Relaxed point defects in La2Ti3O9 (C2/m)

Each is one defect in a periodic cell, named by the atoms that it adds and removes. Nearby atoms may have rearranged, and its site needn't be the most stable one. Unless it was free, the lattice is the bulk crystal's, which may come from another functional.

One O vacancy (La12O53Ti18, charge +2), relaxed in r2SCAN:
83
Lattice="-5.4667 0 7.8039 -8.2038 8.1947 -0.0012 -8.2038 -8.1947 -0.0012" pbc="T T T"
O -8.197 -5.654 0
La -8.21 -2.771 0.004
O -5.619 -2.589 0.007
O -8.203 0.001 0.001
O -2.526 -0.006 0.004
O -5.609 2.586 0.007
O -8.212 5.656 0
Ti -11.019 -2.737 1.834
Ti -5.411 -2.711 1.837
Ti -2.793 -0.004 1.759
Ti -11.015 2.734 1.831
Ti -5.405 2.703 1.835
Ti -8.186 -5.459 1.915
O -6.913 -4.019 1.889
Ti -13.605 0 1.905
Ti -8.23 -0.002 1.896
O -6.913 4.022 1.884
Ti -8.183 5.452 1.914
O -9.538 -4.053 1.957
O -15.119 -1.299 2.045
O -9.54 4.058 1.97
O -12.319 -4.116 2.082
O -9.535 -1.409 2.117
O -6.882 -1.403 2.096
O -15.109 1.311 2.063
O -9.531 1.413 2.118
O -6.879 1.403 2.087
O -12.321 4.113 2.077
O -12.322 -1.369 2.154
O -12.316 1.365 2.151
O -9.615 -6.902 2.29
O -9.621 6.906 2.298
O -4.077 -1.325 2.355
O -4.075 1.325 2.356
La -10.935 -5.364 3.904
O -13.793 -5.318 3.916
O -8.093 -5.312 3.89
O -10.933 -2.816 3.9
La -13.669 -2.742 3.909
La -8.212 -2.747 3.896
La -16.284 -0.003 3.935
O -13.704 -0.003 3.88
La -10.94 0.001 3.903
O -8.172 0.005 3.925
La -5.588 -0.002 3.869
La -13.67 2.742 3.907
La -8.209 2.745 3.895
O -10.942 2.812 3.904
O -13.785 5.313 3.914
O -8.08 5.321 3.888
La -10.94 5.362 3.9
O -17.8 -1.325 5.448
O -17.8 1.323 5.447
O -12.254 -6.902 5.507
O -12.26 6.905 5.514
O -9.557 -4.115 5.73
O -14.993 -1.405 5.72
O -12.34 -1.41 5.684
O -9.558 -1.366 5.652
O -6.766 -1.31 5.741
O -14.996 1.402 5.711
O -12.345 1.413 5.691
O -9.554 1.368 5.653
O -9.556 4.115 5.72
O -12.338 -4.054 5.836
O -6.758 1.301 5.756
O -12.337 4.056 5.846
Ti -13.691 -5.457 5.889
O -14.964 -4.023 5.919
Ti -13.645 -0.001 5.91
Ti -8.27 -0.001 5.901
O -14.962 4.018 5.917
Ti -13.693 5.454 5.889
Ti -16.469 -2.707 5.968
Ti -10.861 -2.735 5.974
Ti -19.084 0.001 6.044
Ti -16.468 2.706 5.968
Ti -10.858 2.736 5.969
O -16.266 -2.586 7.797
O -19.348 0.006 7.801
O -16.258 2.589 7.797
La -13.665 2.761 7.802
La -13.67 8.192 7.801

One La vacancy (La11O54Ti18, charge -3), loosely relaxed in r2SCAN:
83
Lattice="-5.4667 0 7.8039 -8.2038 8.1947 -0.0012 -8.2038 -8.1947 -0.0012" pbc="T T T"
O -10.762 -2.713 0.006
O -2.737 0.001 0.009
O -10.754 2.723 0.007
Ti -5.417 -2.732 1.837
Ti -13.673 0 1.787
Ti -2.74 -0.005 1.84
Ti -5.412 2.727 1.837
Ti -8.208 -5.531 1.854
Ti -11 -2.729 1.864
Ti -8.203 -0.002 1.914
Ti -10.998 2.726 1.862
Ti -8.203 5.526 1.85
O -6.895 -4.033 2.022
O -6.873 1.408 2.047
O -6.899 4.036 2.02
O -12.314 -4.098 2.1
O -9.528 -4.048 2.061
O -15.036 -1.367 2.13
O -9.53 -1.413 2.061
O -6.87 -1.406 2.059
O -15.037 1.367 2.129
O -9.53 1.415 2.06
O -12.316 4.096 2.101
O -9.533 4.054 2.08
O -9.575 -6.823 2.163
O -12.305 -1.354 2.163
O -4.11 -1.368 2.16
O -12.304 1.354 2.155
O -4.114 1.366 2.163
O -9.575 6.824 2.164
La -10.931 -5.465 3.894
O -16.348 -2.771 3.903
La -13.693 -2.759 3.892
O -10.931 -2.754 3.897
La -8.187 -2.756 3.91
La -16.423 0.002 3.889
O -13.705 0.002 3.932
La -10.935 0.001 3.902
O -8.188 0.003 3.862
La -5.451 -0.007 3.905
O -2.737 0 3.898
O -10.942 2.745 3.899
O -16.356 2.78 3.9
La -13.696 2.75 3.892
La -8.181 2.754 3.91
O -5.519 2.775 3.894
O -13.717 5.409 3.896
La -10.936 5.47 3.891
O -12.295 -6.819 5.63
O -17.758 -1.366 5.631
O -9.568 -1.357 5.644
O -17.764 1.368 5.632
O -9.568 1.355 5.646
O -12.298 6.821 5.635
O -9.566 -4.103 5.7
O -12.347 -4.049 5.728
O -12.336 -1.408 5.719
O -6.837 -1.366 5.656
O -12.345 1.414 5.735
O -6.833 1.361 5.658
O -12.347 4.048 5.733
O -9.567 4.103 5.691
O -14.985 -4.044 5.777
O -14.992 -1.415 5.759
O -15.002 1.405 5.753
O -14.982 4.036 5.772
Ti -13.67 -5.527 5.942
Ti -10.874 -2.723 5.932
Ti -13.67 0.001 5.88
Ti -10.872 2.724 5.931
Ti -13.666 5.53 5.938
Ti -16.461 -2.73 5.957
Ti -19.13 0.002 5.953
Ti -8.198 0 6.007
Ti -16.457 2.733 5.959
O -13.665 -5.284 7.799
La -13.681 -2.785 7.796
O -11.127 -2.713 7.79
O -19.13 -0.003 7.785
O -13.663 -0.006 7.8
O -11.119 2.714 7.791
La -13.669 2.78 7.797
O -13.679 5.279 7.799

One Ti vacancy (La12O54Ti17, charge -4), loosely relaxed in r2SCAN:
83
Lattice="-5.4667 0 7.8039 -8.2038 8.1947 -0.0012 -8.2038 -8.1947 -0.0012" pbc="T T T"
O -2.562 0.054 0.006
O -10.854 2.576 0.031
O -5.78 2.708 0.001
La -16.406 0.009 0.099
O -8.313 0.121 0.189
O -9.287 3.804 1.728
Ti -5.469 -2.678 1.849
Ti -8.215 -5.408 1.866
Ti -10.972 -2.713 1.853
O -6.79 -1.328 1.933
Ti -2.795 0.015 1.891
Ti -13.588 0.067 1.876
Ti -10.959 2.786 1.912
Ti -5.443 2.779 1.861
Ti -8.22 5.437 1.898
O -9.413 -7.013 2.036
O -6.939 -4.017 1.999
O -9.384 -1.573 2.026
O -12.25 -1.344 1.966
O -15.003 1.386 1.956
O -4.12 1.352 1.96
O -9.65 6.708 2.003
O -12.281 -4.108 2.065
O -15.188 -1.271 2.11
Ti -8.29 0.046 2.061
O -6.994 1.512 2.143
O -12.265 4.134 2.12
O -9.632 -4.211 2.213
O -4.117 -1.375 2.219
O -12.301 1.428 2.247
O -6.718 4.175 2.275
O -9.678 1.237 2.362
O -10.977 -2.628 3.849
O -13.679 -0.093 3.759
O -10.975 -8.04 3.872
La -10.951 -5.482 3.88
La -8.216 -2.761 3.9
O -5.675 -2.774 3.898
La -13.636 -2.638 3.885
La -5.476 0.024 3.923
O -5.291 2.566 3.884
O -16.29 2.685 3.86
La -13.729 2.744 3.908
La -8.238 2.812 3.949
O -10.725 3.062 3.862
O -8.46 5.307 3.85
La -10.94 5.512 3.94
O -8.036 -0.24 3.967
La -11.181 -0.01 4.149
La -16.189 0.05 4.08
O -9.558 -4.113 5.502
O -12.288 1.58 5.518
O -12.246 6.794 5.531
O -14.971 -4.076 5.562
O -15.058 -1.535 5.578
O -9.619 1.324 5.604
O -6.912 1.423 5.636
O -12.27 -4.17 5.664
O -9.512 -1.407 5.739
O -17.739 -1.323 5.662
O -17.839 1.398 5.698
O -15.053 1.545 5.704
O -12.353 4.102 5.686
O -12.279 -1.531 5.758
O -12.482 -7.02 5.886
Ti -13.682 -5.427 5.909
O -6.624 -1.173 5.915
O -15.049 4.145 5.887
O -9.535 4.082 5.885
Ti -16.462 -2.707 5.979
Ti -10.854 -2.749 5.965
Ti -19.129 -0.011 5.968
Ti -8.239 0.028 5.979
Ti -16.492 2.707 6.008
Ti -10.889 2.773 5.968
Ti -13.681 5.465 5.958
La -13.637 -2.122 7.594
La -13.721 2.356 7.574
O -13.765 -5.526 7.776
O -11.069 -2.799 7.79
O -16.075 -2.738 7.789
O -19.352 -0.14 7.779
O -13.493 5.605 7.801

One interstitial O atom (La12O55Ti18, charge -2), loosely relaxed in r2SCAN:
85
Lattice="-5.4667 0 7.8039 -8.2038 8.1947 -0.0012 -8.2038 -8.1947 -0.0012" pbc="T T T"
O -8.104 -5.388 0.018
O -5.722 -2.759 0.011
O -10.794 -2.71 0.018
O -12.654 -0.714 0.005
La -0.16 -0.144 0.016
O -8.234 -0.031 0.023
O -2.641 0.015 0.003
La -8.127 2.634 0.011
O -10.612 2.804 0.025
Ti -13.537 -0.058 1.478
Ti -5.42 -2.771 1.836
O -15.023 -1.29 1.834
Ti -5.397 2.718 1.828
Ti -8.174 -5.499 1.919
O -9.341 -3.863 1.908
Ti -10.986 -2.737 1.886
Ti -8.183 -0.033 1.917
Ti -2.839 -0.011 1.917
O -6.79 1.351 1.938
Ti -10.98 2.719 1.859
O -6.951 3.967 1.902
Ti -8.193 5.426 1.91
O -9.551 -6.81 2.041
O -6.984 -1.524 2.038
O -4.142 -1.347 2.014
O -12.273 1.343 1.982
O -9.411 1.53 2.049
O -9.468 6.911 2.003
O -12.268 -4.117 2.129
O -12.279 4.11 2.146
O -6.755 -4.117 2.248
O -9.619 -1.268 2.207
O -4.1 1.396 2.225
O -15.106 1.388 2.312
O -9.585 4.154 2.3
O -12.264 -1.439 2.385
O -16.124 -2.655 3.839
La -13.643 2.632 3.837
O -10.912 8.088 3.838
La -10.913 -5.514 3.948
O -8.427 -5.341 3.948
O -10.762 -2.971 3.935
La -8.206 -2.783 3.93
La -13.659 -2.732 3.889
O -5.359 -2.521 3.934
La -16.413 -0.018 3.913
La -10.97 0.002 3.874
O -8.04 0.107 3.914
O -11.06 2.538 3.903
La -8.144 2.718 3.912
O -5.661 2.849 3.868
La -10.959 5.532 3.92
La -5.437 -0.002 3.952
O -13.632 0.05 3.954
O -12.308 -6.734 5.444
O -17.712 -1.437 5.482
O -9.528 4.094 5.505
O -9.564 -1.346 5.6
O -14.923 4.015 5.616
O -12.383 -3.976 5.731
O -12.255 -1.35 5.663
O -17.772 1.34 5.741
O -15.049 1.381 5.697
O -9.548 1.379 5.671
O -12.244 4.15 5.68
O -15.01 -4.068 5.827
O -14.928 -1.459 5.821
O -6.801 -1.337 5.8
Ti -13.644 -5.493 5.92
O -9.522 -4.075 5.944
Ti -13.652 -0.029 5.857
O -6.72 1.292 5.853
O -12.417 1.508 5.91
Ti -10.853 2.742 5.919
Ti -13.661 5.417 5.892
Ti -10.852 -2.772 5.953
Ti -16.452 -2.739 5.984
Ti -8.282 -0.017 5.976
Ti -16.468 2.685 5.989
O -12.337 6.979 5.971
Ti -19.009 -0.051 6.316
La -13.707 -2.772 7.771
O -19.918 0.727 7.794
O -10.993 2.797 7.771
O -13.765 5.338 7.792

One interstitial O atom (La12O55Ti18, charge -1, atomic moments summing to 0.9 μB), loosely relaxed in r2SCAN:
85
Lattice="-5.4667 0 7.8039 -8.2038 8.1947 -0.0012 -8.2038 -8.1947 -0.0012" pbc="T T T"
O -8.076 -5.471 0.015
O -5.718 -2.74 0.002
O -10.82 -2.625 0.015
O -8.223 -0.038 0.005
O -2.616 0.018 0.021
La -8.122 2.638 0.006
O -10.616 2.797 0.02
O -8.279 5.371 0
La -8.336 8.062 0.021
Ti -13.582 -0.037 1.676
Ti -5.416 -2.773 1.83
Ti -5.389 2.715 1.832
Ti -8.166 -5.494 1.919
O -9.367 -3.891 1.874
Ti -10.989 -2.728 1.882
O -15.058 -1.274 1.899
Ti -8.18 -0.031 1.917
Ti -2.828 -0.017 1.914
O -6.786 1.353 1.949
Ti -10.978 2.713 1.857
O -6.948 3.972 1.913
Ti -8.204 5.417 1.92
O -6.971 -1.51 2.042
O -4.14 -1.343 2.026
O -12.252 1.339 2.003
O -9.4 1.534 2.035
O -9.483 6.905 2.029
O -9.526 -6.83 2.073
O -12.273 -4.107 2.124
O -12.278 4.105 2.138
O -6.765 -4.112 2.207
O -9.61 -1.274 2.196
O -4.08 1.401 2.233
O -15.072 1.362 2.26
O -9.583 4.146 2.28
O -12.284 -1.411 2.352
La -10.9 -5.488 3.926
O -8.375 -5.331 3.926
O -10.775 -2.949 3.917
La -8.197 -2.771 3.926
O -16.149 -2.681 3.866
La -13.665 -2.747 3.896
O -5.375 -2.555 3.928
La -16.39 -0.025 3.918
La -10.949 0.008 3.89
La -5.454 -0.006 3.93
O -13.636 0.058 3.913
O -8.063 0.108 3.911
O -11.037 2.564 3.909
La -13.636 2.66 3.851
La -8.144 2.717 3.92
O -5.644 2.847 3.891
La -10.958 5.505 3.902
O -10.928 8.079 3.885
O -12.265 -6.753 5.479
O -17.727 -1.412 5.51
O -9.533 4.104 5.529
O -12.264 -1.352 5.646
O -9.568 -1.345 5.613
O -14.924 4.008 5.643
O -12.38 -3.982 5.739
O -17.751 1.344 5.693
O -15.035 1.386 5.69
O -9.535 1.383 5.69
O -12.256 4.147 5.692
O -14.923 -1.454 5.803
O -6.82 -1.347 5.796
Ti -13.642 -5.502 5.916
O -15.006 -4.071 5.893
O -9.534 -4.087 5.902
Ti -13.646 -0.024 5.857
O -6.699 1.269 5.855
O -12.407 1.503 5.886
Ti -10.846 2.741 5.925
Ti -13.672 5.423 5.895
O -12.386 6.998 5.929
Ti -10.851 -2.767 5.955
Ti -16.452 -2.741 5.978
Ti -8.273 -0.026 5.981
Ti -16.457 2.693 5.988
Ti -19.05 -0.031 6.113
La -13.7 -2.775 7.777
O -18.396 -0.744 7.798
O -19.766 0.699 7.792
O -11.008 2.783 7.78

One interstitial La atom (La13O54Ti18, charge +3), relaxed in r2SCAN:
85
Lattice="-5.4667 0 7.8039 -8.2038 8.1947 -0.0012 -8.2038 -8.1947 -0.0012" pbc="T T T"
O -8.143 -5.425 0.009
La -8.165 -2.785 0.024
O -10.684 -2.565 0.014
La -11.014 -0.001 0.003
O -2.695 -0.025 0.034
La -0.152 0.002 0.011
O -10.673 2.534 0.006
O -5.602 2.806 -0.001
O -8.145 5.484 0.002
Ti -5.417 -2.728 1.838
O -12.244 -1.286 1.842
Ti -5.426 2.745 1.841
O -9.499 -6.907 1.94
Ti -8.221 -5.471 1.91
Ti -11.01 -2.775 1.915
O -6.88 -1.395 1.916
Ti -13.716 0.004 1.856
Ti -8.166 0.006 1.923
Ti -2.839 -0.003 1.881
O -12.29 1.339 1.89
O -6.959 1.473 1.9
Ti -11.01 2.774 1.899
Ti -8.216 5.47 1.907
O -9.488 3.985 2.032
O -9.546 6.856 2.004
O -9.558 -4.054 2.107
O -6.91 -4.037 2.07
O -9.54 -1.389 2.083
O -9.631 1.299 2.121
O -6.858 4.096 2.081
O -12.317 -4.114 2.208
O -15.088 -1.312 2.168
O -15.055 1.353 2.192
O -4.128 1.368 2.229
O -12.3 4.134 2.163
O -4.116 -1.364 2.272
La -10.942 -5.475 3.93
O -8.302 -5.505 3.933
La -13.691 -2.738 3.904
La -8.194 -2.708 3.912
O -5.652 -2.737 3.911
O -11.074 -2.573 3.877
La -16.454 0.005 3.927
O -13.457 -0.048 3.9
La -10.934 0.007 3.88
O -8.045 0.004 3.895
La -5.527 0.004 3.906
O -18.949 0.055 3.929
O -11.039 2.68 3.876
La -8.201 2.717 3.902
O -5.672 2.67 3.915
La -13.681 2.752 3.891
La -10.928 5.458 3.929
O -8.294 5.468 3.93
O -12.36 -6.878 5.65
O -12.293 -4.122 5.625
O -9.563 -4.063 5.63
O -9.6 -1.349 5.625
O -9.586 1.355 5.603
O -12.331 6.849 5.589
O -15.113 -1.3 5.698
O -15.05 1.357 5.669
O -12.33 4.077 5.693
O -9.555 4.064 5.667
O -14.932 -3.965 5.801
O -14.973 4.01 5.81
Ti -13.688 -5.472 5.892
O -12.459 -1.502 5.938
O -17.757 -1.337 5.906
O -6.785 -1.297 5.857
Ti -19.183 -0.002 5.921
Ti -13.643 -0.001 5.866
O -17.729 1.316 5.942
O -6.804 1.318 5.899
O -12.389 1.436 5.867
Ti -16.47 2.784 5.939
Ti -13.684 5.478 5.887
Ti -16.472 -2.783 5.952
Ti -10.896 -2.732 5.962
Ti -8.312 0.003 6.005
Ti -10.884 2.728 5.964
O -11.071 -2.832 7.801
O -19.412 -0.005 7.8
O -13.976 0.029 7.799
La -13.628 2.794 7.791

One interstitial Ti atom (La12O54Ti19, charge +4), loosely relaxed in r2SCAN:
85
Lattice="-5.4667 0 7.8039 -8.2038 8.1947 -0.0012 -8.2038 -8.1947 -0.0012" pbc="T T T"
La -8.052 -2.75 0.037
O -2.621 0.125 0.014
La -8.297 2.638 -0.001
Ti -13.944 -2.933 0.901
O -12.572 -1.623 1.492
O -12.463 -4.009 1.724
Ti -5.38 -2.749 1.84
Ti -13.617 0.069 1.818
O -9.428 6.951 1.752
O -6.871 -4.062 1.929
Ti -10.955 -2.721 1.861
O -14.938 -1.521 1.913
O -6.938 -1.451 1.934
Ti -8.268 -0.024 1.94
Ti -2.796 -0.018 1.882
O -6.926 1.498 1.913
Ti -5.418 2.583 1.898
Ti -11.009 2.714 1.873
O -9.441 3.992 1.865
Ti -8.236 -5.456 1.959
Ti -8.364 5.482 1.957
O -9.552 -6.817 2.13
O -15.137 1.185 2.081
O -12.279 1.321 2.105
O -4.094 1.339 2.143
O -9.528 1.395 2.067
O -9.569 -4.06 2.152
O -4.095 -1.383 2.186
O -9.648 -1.338 2.181
O -12.291 4.094 2.231
O -6.72 4.239 2.15
O -13.597 -5.399 3.806
O -11.215 -2.699 3.79
O -13.495 -0.16 3.813
O -18.951 -0.141 3.848
O -8.379 5.56 3.829
La -10.955 -5.482 3.947
La -8.164 -2.728 3.912
O -5.669 -2.702 3.925
La -5.501 -0.054 3.934
O -8.037 0.016 3.884
O -10.791 2.713 3.88
O -16.226 2.815 3.889
La -13.695 2.755 3.908
La -13.646 -2.715 4.045
La -16.426 0.016 3.988
La -10.945 0.076 4.004
La -8.233 2.71 4
La -10.967 5.478 4.003
O -9.561 -4.081 5.54
O -9.553 -1.363 5.545
O -12.291 4.093 5.499
O -12.345 -6.868 5.589
O -15.012 -4.071 5.614
O -15.005 -1.404 5.643
O -17.783 1.403 5.586
O -12.315 6.872 5.627
O -6.788 1.331 5.722
O -15.008 1.376 5.677
O -9.59 1.361 5.707
O -9.543 4.112 5.744
O -12.344 -4.039 5.816
O -12.363 1.455 5.782
Ti -13.665 -5.456 5.919
O -17.769 -1.372 5.879
O -12.329 -1.414 5.872
Ti -13.67 -0.011 5.944
O -14.925 4.027 5.937
Ti -13.676 5.458 5.92
Ti -16.428 -2.711 6.049
Ti -10.836 -2.716 5.978
O -6.743 -1.321 5.962
Ti -19.086 -0.006 5.958
Ti -8.276 0.022 6.021
Ti -16.486 2.733 5.985
Ti -10.896 2.803 5.974
O -19.448 0.07 7.749
La -13.719 -8.084 7.798
O -13.684 -5.509 7.79
O -15.976 -2.757 7.799
O -10.938 -2.746 7.793
O -13.756 -0.013 7.795
O -16.304 2.652 7.8
O -11.259 3.193 7.802
O -13.096 5.328 7.793

One interstitial Ti atom (La12O54Ti19, charge +3, atomic moments summing to 0.9 μB), loosely relaxed in r2SCAN:
85
Lattice="-5.4667 0 7.8039 -8.2038 8.1947 -0.0012 -8.2038 -8.1947 -0.0012" pbc="T T T"
O -10.527 -2.758 -0.001
La -8.061 -2.762 0.012
O -2.626 0.126 0.018
La -8.27 2.674 0.028
O -5.76 3.159 0
O -7.712 5.355 -0.001
Ti -13.894 -2.902 0.85
O -12.495 -1.558 1.589
O -12.421 -4.021 1.823
Ti -5.383 -2.747 1.832
Ti -13.613 0.052 1.819
O -9.429 6.959 1.771
Ti -8.215 -5.452 1.949
O -6.85 -4.083 1.916
Ti -10.951 -2.713 1.87
O -6.96 -1.479 1.925
Ti -8.256 -0.025 1.923
Ti -2.797 -0.009 1.882
O -6.876 1.429 1.895
Ti -5.425 2.608 1.889
Ti -11.013 2.721 1.867
O -9.513 4.048 1.913
O -14.959 -1.485 1.963
Ti -8.335 5.479 1.96
O -9.562 -6.806 2.143
O -9.531 -4.034 2.142
O -15.138 1.198 2.074
O -12.281 1.326 2.084
O -9.487 1.438 2.052
O -6.81 4.147 2.107
O -4.109 -1.371 2.174
O -9.653 -1.317 2.211
O -4.085 1.352 2.174
O -12.301 4.092 2.227
O -13.633 -5.421 3.821
O -11.176 -2.72 3.828
O -13.49 -0.113 3.835
O -8.384 5.574 3.845
La -10.946 -5.462 3.933
La -8.159 -2.73 3.91
O -5.678 -2.701 3.914
O -8.029 0.027 3.883
La -5.503 -0.041 3.921
O -10.834 2.67 3.882
O -16.231 2.825 3.892
La -13.694 2.753 3.907
O -10.75 8.032 3.858
La -13.653 -2.72 3.972
La -16.422 0.012 3.971
La -10.941 0.068 3.991
La -8.223 2.712 3.987
La -10.971 5.476 3.975
O -9.549 -1.362 5.55
O -12.28 4.104 5.503
O -12.336 -6.864 5.585
O -15.006 -4.068 5.614
O -9.553 -4.082 5.565
O -15.002 -1.414 5.635
O -17.787 1.403 5.585
O -12.33 6.88 5.622
O -6.784 1.321 5.734
O -15.022 1.36 5.665
O -9.595 1.353 5.707
O -9.535 4.101 5.706
O -12.346 -4.046 5.814
O -12.385 1.469 5.818
Ti -13.667 -5.46 5.906
O -17.778 -1.385 5.887
O -12.33 -1.407 5.861
O -6.76 -1.329 5.95
Ti -19.085 -0.006 5.949
Ti -13.675 -0.011 5.935
O -14.908 4.003 5.931
Ti -13.674 5.461 5.928
Ti -16.422 -2.711 6.035
Ti -10.843 -2.713 5.959
Ti -8.275 0.024 6.016
Ti -16.474 2.724 5.979
Ti -10.892 2.796 5.972
La -13.725 -8.11 7.801
O -13.693 -5.513 7.786
O -10.955 -2.741 7.785
O -19.457 0.03 7.752
O -13.782 -0.036 7.793
O -16.284 2.655 7.801

O in place of one La atom (La11O55Ti18, charge -1), loosely relaxed in r2SCAN:
84
Lattice="-5.4667 0 7.8039 -8.2038 8.1947 -0.0012 -8.2038 -8.1947 -0.0012" pbc="T T T"
O -8.053 -5.194 0.003
O -5.759 -2.839 0.041
O -10.85 -2.739 0.005
O -13.762 -0.06 0.006
O -2.334 0.041 0.034
O -8.21 0.113 0.01
O -5.605 2.614 0.022
La -8.134 2.845 0.028
O -0.993 0.521 0.313
O -9.378 -7.058 1.61
Ti -13.685 0.01 1.821
Ti -8.233 5.563 1.841
Ti -8.11 -5.431 1.892
Ti -5.437 -2.751 1.874
Ti -11.007 -2.704 1.853
O -9.471 -1.471 1.919
Ti -8.222 0.015 1.871
Ti -10.992 2.726 1.851
Ti -5.412 2.777 1.89
O -6.869 4.048 1.929
Ti -2.853 -0.052 2.015
O -12.283 4.094 1.971
O -9.539 -4.099 2.053
O -12.305 -1.372 2.122
O -6.847 -1.406 2.125
O -6.896 1.385 2.138
O -4.088 1.371 2.124
O -9.471 3.976 2.058
O -12.291 -4.084 2.225
O -6.878 -4.063 2.23
O -15.078 -1.346 2.171
O -4.132 -1.345 2.171
O -12.274 1.332 2.151
O -9.561 1.345 2.208
O -14.951 1.408 2.219
O -9.635 6.713 2.273
O -10.713 -7.922 3.799
O -8.499 -5.697 3.8
La -13.714 -2.731 3.912
La -8.245 -2.738 3.941
O -10.8 -2.545 3.946
O -8.301 -0.162 3.929
O -13.62 -0.096 3.946
La -16.389 0.006 3.946
La -10.969 -0.003 3.87
La -5.542 0.044 3.926
La -13.609 2.75 3.921
La -8.182 2.795 3.907
O -5.577 2.782 3.888
O -11.024 2.852 3.911
O -13.537 5.321 3.889
O -8.086 5.318 3.929
La -10.946 5.375 3.923
La -10.972 -5.41 3.991
O -12.276 6.831 5.518
O -12.326 -6.859 5.602
O -12.282 -4.103 5.603
O -17.807 -1.378 5.566
O -6.81 -1.371 5.582
O -14.987 1.435 5.639
O -9.563 1.366 5.616
O -6.867 1.389 5.614
O -15.062 4.053 5.593
O -9.564 -4.099 5.695
O -12.293 1.348 5.701
O -9.582 4.091 5.718
O -15.068 -1.354 5.793
O -14.921 -3.997 5.857
O -12.434 -1.499 5.857
Ti -13.658 0.018 5.875
Ti -8.253 -0.015 5.854
O -17.773 1.343 5.861
O -12.401 3.98 5.9
Ti -13.662 5.544 5.907
Ti -13.691 -5.514 5.978
Ti -16.5 -2.698 5.958
Ti -10.898 -2.743 6.004
O -9.577 -1.335 5.966
Ti -19.145 0.027 6.029
Ti -16.468 2.707 5.996
Ti -10.862 2.714 5.991
La -13.767 -2.713 7.767
O -16.117 2.684 7.801
O -13.764 5.347 7.777

O in place of one La atom (La11O55Ti18, charge -3), loosely relaxed in r2SCAN:
84
Lattice="-5.4667 0 7.8039 -8.2038 8.1947 -0.0012 -8.2038 -8.1947 -0.0012" pbc="T T T"
O -8.34 -5.369 0.005
La -8.163 -2.799 0.027
O -10.682 -2.697 0.015
O -5.567 -2.57 0.017
O -3.031 -0.689 0.012
O -8.1 -0.112 0.026
O -2 0.37 0.008
O -10.882 2.763 0.025
La -8.29 2.785 0.003
O -8.101 5.289 -0.002
Ti -13.643 -0.024 1.81
Ti -5.41 2.746 1.83
Ti -8.164 -5.546 1.852
O -12.321 -4.067 1.908
O -6.9 -4.019 1.879
Ti -10.986 -2.748 1.874
Ti -5.391 -2.726 1.878
Ti -8.182 0.006 1.933
Ti -2.716 0.021 1.869
O -9.42 1.486 1.862
Ti -10.999 2.722 1.88
Ti -8.189 5.539 1.856
O -4.056 1.364 2.009
O -9.534 4.105 2.049
O -9.511 -4.035 2.095
O -14.982 -1.383 2.136
O -15.012 1.373 2.068
O -6.901 4.003 2.131
O -9.525 -1.389 2.162
O -6.852 -1.393 2.175
O -12.264 -1.33 2.227
O -12.271 1.353 2.189
O -6.786 1.37 2.185
O -12.3 4.073 2.215
O -9.515 6.862 2.164
O -9.524 -6.784 2.33
O -4.097 -1.411 2.265
La -10.922 -5.469 3.885
O -13.443 -5.342 3.887
O -11.056 -2.929 3.908
La -13.655 -2.765 3.893
La -8.159 -2.77 3.91
O -16.393 -2.72 3.92
La -16.369 -0.021 3.914
La -10.917 0.01 3.932
La -5.411 0.017 3.884
O -2.783 0.001 3.869
O -13.776 0.074 3.949
O -8.348 0.147 3.917
O -10.727 2.595 3.908
La -13.695 2.734 3.924
La -8.189 2.755 3.923
O -16.199 2.855 3.936
O -13.809 5.317 3.914
La -10.88 5.486 3.915
O -9.548 -1.406 5.515
O -6.782 1.388 5.489
O -6.812 -1.353 5.601
O -12.245 -1.317 5.629
O -17.745 1.369 5.579
O -12.274 4.085 5.6
O -12.282 6.824 5.625
O -12.254 -6.796 5.706
O -15.032 -4.099 5.68
O -9.581 -4.113 5.7
O -17.725 -1.34 5.657
O -12.364 1.459 5.722
O -9.564 4.11 5.744
O -14.899 -1.481 5.783
Ti -13.654 -5.53 5.95
Ti -13.654 -0.008 5.9
O -9.557 1.347 5.909
O -15.01 1.379 5.904
O -14.917 3.997 5.918
Ti -13.676 5.54 5.925
O -12.435 -3.935 5.956
Ti -16.431 -2.751 5.967
Ti -10.861 -2.705 5.956
Ti -19.113 -0.006 5.979
Ti -8.207 0.045 5.969
Ti -16.471 2.719 5.971
Ti -10.893 2.757 5.971
O -19.065 -0.018 7.795
O -11.251 2.752 7.799
